Relaxed structures: Pca21 HfO2(100) on P2/c ScTaO4(010)

1 cell of HfO2(100) on 1 of ScTaO4(010), with [010] along [100]; the film is strained by +1.7% and −4.5% in the plane and +1.7% along its normal. The learned potential PET-MAD placed the film on the substrate, for up to three pairs of terminations. DFT then relaxed up to 6 Å on each side of the interface, with the rest of the substrate held and the rest of the film rigid, and the same atoms of each slab alone.

The strained slab of Pca21 HfO2(100) alone (14 Hf and 28 O atoms), relaxed in r2SCAN+rVV10:
42
Lattice="4.8034 0 0 0.1299 5.1068 0 0 0 32" pbc="T T F"
O 1.239 2.507 6.922
O 3.632 0.148 7.109
Hf 0.153 3.838 7.872
Hf 2.401 1.353 8.087
O 3.468 2.937 8.752
O 1.245 5.097 9.008
O 1.148 2.555 9.553
O 3.391 0.469 9.913
Hf 2.435 3.864 10.468
Hf 0.121 1.343 10.847
O 4.021 3.136 11.406
O 1.413 0.013 11.843
O 1.488 2.574 12.14
O 3.978 0.624 12.635
Hf 0.199 3.877 13.154
Hf 2.336 1.313 13.535
O 3.333 3.171 14.029
O 0.989 0.025 14.575
O 1.053 2.579 14.759
O 3.268 0.617 15.306
Hf 2.401 3.866 15.799
Hf 0.133 1.323 16.181
O 4.044 3.178 16.699
O 1.426 0.011 17.24
O 1.493 2.563 17.403
O 3.978 0.624 17.945
Hf 0.199 3.877 18.464
Hf 2.336 1.313 18.845
O 3.333 3.171 19.339
O 1.002 0.034 19.832
O 1.072 2.574 20.173
O 3.29 0.57 20.606
Hf 2.423 3.898 21.122
Hf 0.099 1.314 21.527
O 3.907 3.037 22.12
O 1.4 5.033 22.444
O 1.347 2.48 23.028
O 3.799 0.418 23.255
Hf 0.14 3.916 23.926
Hf 2.397 1.314 24.239
O 3.657 2.73 24.924
O 1.342 5.065 25.085
